Relaxed structures from a DFT study of the aqueous cleavage of the Mo-O bond of MoO2(OH)-OMoO2OH (a cluster model of MoO3) by HBr; 3 further explicit waters, its parts already together

They can include metastable forms and fragments. Learned potentials proposed many of the starting structures.

The reactants' complex (1 Br, 9 H, 2 Mo and 10 O atoms, singlet), relaxed in B3LYP-D4 in a continuum of water:
22
pbc="F F F"
O 0.232 2.081 3.734
Mo 0.125 1.291 2.236
O -0.851 2.23 1.187
O 1.816 1.121 1.534
O -0.666 -0.395 2.483
Mo -1.287 -1.895 1.53
O -2.047 -2.958 2.614
O -2.432 -1.399 0.365
O 0.109 -2.786 0.719
Br 1.312 -2.149 -2.141
O -1.484 -0.338 -2.073
O 2.021 0.87 -1.074
O -0.388 1.816 -1.453
H 2.808 1.237 -1.509
H 0.455 -2.567 -0.203
H 0.586 1.551 -1.378
H -1.916 -0.684 -1.261
H -0.714 -0.939 -2.208
H 1.937 -0.066 -1.389
H 1.947 1.021 0.534
H -0.666 2.037 -0.524
H -0.897 0.92 -1.724

The products' complex (1 Br, 9 H, 2 Mo and 10 O atoms, singlet), relaxed in B3LYP-D4 in a continuum of water:
22
pbc="F F F"
O 0.269 -1.873 -1.573
Mo -1.321 -2.216 -0.917
O -1.281 -1.998 0.826
O -2.614 -1.095 -1.693
O -1.761 -3.838 -1.279
Mo -0.985 2.445 -0.704
O -1.097 1.96 0.955
O 0.602 2.09 -1.3
O -2.15 1.571 -1.628
Br -1.431 4.861 -0.885
O 2.352 -0.256 1.631
O 1.96 -0.106 -0.968
O -0.223 -0.16 2.177
H -2.476 -0.111 -1.676
H -0.555 0.696 1.756
H 2.874 0.48 1.993
H 1.489 0.775 -1.113
H 2.796 -1.067 1.932
H 2.158 -0.176 0.019
H 1.274 -0.849 -1.209
H -0.651 -0.936 1.631
H 0.773 -0.197 2.024

An intermediate (1 Br, 9 H, 2 Mo and 10 O atoms, singlet), relaxed in B3LYP-D4 in a continuum of water:
22
pbc="F F F"
O 0.013 -2.048 2.342
Mo 1.072 -2.119 0.965
O 2.281 -3.319 1.229
O 0.137 -2.527 -0.459
O 1.863 -0.407 0.733
Mo 2.124 1.129 -0.3
O 1.544 0.785 -1.856
O 3.816 1.105 -0.421
O 0.333 1.681 0.871
Br 2.14 3.708 -0.322
O -1.952 -1.013 -0.746
O -1.252 0.815 -2.365
O -1.621 0.025 1.62
H -1.174 -1.669 -0.709
H -0.068 2.563 0.814
H -0.372 1.036 1.172
H -1.692 -0.28 -1.433
H -1.952 -0.574 0.168
H -1.443 0.608 -3.294
H -0.275 0.85 -2.298
H -1.194 -0.723 2.103
H -2.327 0.375 2.186

A reactant or product on its own (1 Br, 1 H, 1 Mo and 3 O atoms, singlet), relaxed in B3LYP-D4 in a continuum of water:
6
pbc="F F F"
O 0.875 0.198 -1.771
Mo 0.177 -0.209 -0.286
O -0.93 -1.457 -0.543
O -0.616 1.299 0.454
Br 1.939 -1.058 1.18
H -1.446 1.228 0.966
